Relaxed point defects in WTa3Tl4O12 (R-3m)

Each is one defect in a periodic cell, named by the atoms that it adds and removes. Nearby atoms may have rearranged, and its site needn't be the most stable one. Unless it was free, the lattice is the bulk crystal's, which may come from another functional.

One O vacancy (O47Ta12Tl16W4, net moment 1 μB), relaxed in r2SCAN+rVV10:
79
Lattice="-7.5114 -4.3367 6.0923 0 8.6734 6.0923 -7.5114 4.3367 -6.0923" pbc="T T T"
Ta -9.357 5.381 -3.065
Tl -11.217 2.14 -2.996
Ta -5.616 5.446 -2.952
O -8.868 3.52 -2.685
O -6.137 3.534 -2.718
O -7.514 5.935 -2.667
O -7.501 1.537 -1.141
O -9.92 5.706 -1.115
O -5.122 5.72 -1.123
W -7.459 -0.03 0.045
Tl -3.749 0.172 -0.023
Tl -9.359 3.252 0.025
Tl -5.686 3.283 -0.031
W -11.196 6.468 0.048
Tl -7.493 6.623 -0.031
Tl -5.726 9.683 -0.031
Tl -13.076 3.213 0.075
W -3.682 6.463 0.074
O -8.855 0.776 1.148
O -9.899 7.302 1.124
O -7.517 11.427 1.124
O -13.687 0.778 1.15
O -6.172 0.765 1.159
O -1.337 0.763 1.16
O -11.273 4.959 1.15
O -5.052 7.253 1.191
O -3.651 4.932 1.274
O -5.218 2.936 2.627
O -8.851 9.447 2.637
O -11.262 0.581 2.712
O -3.755 0.59 2.704
O -2.39 2.946 2.735
O -12.652 2.968 2.667
O -9.89 2.958 2.712
O -7.461 7.059 2.725
O -6.088 9.437 2.725
Tl -11.305 -2.104 3.031
Ta -9.381 1.079 3.024
Ta -3.892 4.147 3.048
Tl -7.586 4.337 3.031
Ta -13.094 7.581 3.027
Ta -7.458 -2.145 3.131
Ta -5.628 1.026 3.131
Ta -11.28 4.309 3.14
Ta -9.341 7.588 3.08
Ta -5.584 7.561 3.066
Ta -7.487 10.801 3.08
O -8.859 -0.788 3.426
O -6.086 -0.823 3.421
O -7.503 1.561 3.426
O -12.652 5.708 3.425
O -9.885 5.716 3.375
O -11.238 8.088 3.407
O -5.012 5.695 3.476
O -3.682 7.998 3.476
O -7.507 -2.779 4.959
O -9.927 1.395 4.979
O -5.103 1.386 4.959
O -11.27 3.744 4.97
O -3.786 3.692 4.959
O -13.658 7.906 4.977
O -8.838 7.896 4.952
O -6.147 7.886 4.989
O -1.334 7.938 4.959
Tl -9.363 -1.089 6.112
Tl -7.494 2.148 6.112
Tl -5.78 5.329 6.069
Tl -9.442 5.451 6.062
Tl -2.281 5.653 6.103
W -14.955 8.63 6.14
Tl -11.252 8.647 6.117
O -5.085 2.945 7.252
O -7.505 7.131 7.252
O -9.852 2.864 7.367
O -8.907 5.219 8.72
O -7.502 2.765 8.827
O -6.144 5.126 8.797
Tl -7.607 0.055 9.032
Ta -9.293 3.466 9.14
